Computed properties of Ba2SrLaO4 (C2/m)

Ba2SrLaO4 was derived from Ba3LaO4 (C2/m; itself a constructed crystal) by replacing 33.3% of the Ba by Sr in an ordered pattern.

The geometry is from r2SCAN (our DFT code, 500 eV cutoff) under symmetry constraints. Values from PBEsol (our DFT code), the machine-learned potential MACE-MPA-0 and SOGGA (VASP) follow a separate relaxation.

Computing times, on virtual CPUs of a shared AMD EPYC server
Method | k-points | One run
r2SCAN (our DFT code) | 10×10×5 | 2 min on 1 CPU
PBEsol (our DFT code) | 10×10×5 | 76 s on 1 CPU
SOGGA (VASP) | 10×10×5 | not given
r2SCAN (our DFT code, second run) | 10×10×5 | 80 s on 1 CPU
HSE06 (our DFT code) | 8×8×4 | 2.4 min on 4 CPUs
MACE-MPA-0 | n/a | under 1 s on 1 CPU
One run is the wall time to compute the 8-atom cell from scratch, at fixed geometry with those k-points, plus any analysis of its bands, orbitals and charges, which differs between methods.

SOGGA is a GGA for solids, which keeps the gradient expansion to second order. The density of states is a broadened average over interpolated bands, and can be 20% or more from the value at the Fermi level itself.

The crystal is monoclinic (C2/m). Its primitive cell in extended XYZ format, in Å:
8
Lattice="6.6198 0.0227 0.0582 5.5505 3.6076 0.0582 -1.1292 -0.3368 6.3652" pbc="T T T"
O 0.868 0.259 2.422
O 10.173 3.035 4.059
O 4.584 1.367 0.946
O 6.458 1.926 5.536
Sr 0 0 0
Ba 2.21 0.659 4.816
Ba 8.831 2.634 1.665
La 5.521 1.647 3.241

At 0 K, r2SCAN finds no imaginary vibration at the zone centre. Its r2SCAN energy of mixing from Ba3LaO4 and Sr3LaO4 in the C2/m structure is −10 meV/atom.

Property | r2SCAN | PBEsol | MACE-MPA-0 | SOGGA
Formation energy (eV/atom) | −2.902 | −2.755 | −2.787 | −2.730
Volume per atom (Å³) | 18.93 | 18.39 | 19.94 | 18.26
Bulk modulus (GPa) | n/a | 94 | 69 | n/a
Density of states within 0.4 eV of E_F (states/eV per atom) | 0.23 | 0.23 | n/a | 0.22
Shear modulus (GPa) | n/a | 49 | 41 | n/a
Debye temperature from elasticity (K) | n/a | 348 | 321 | n/a

It has no band gap in r2SCAN. It has none in HSE06 either.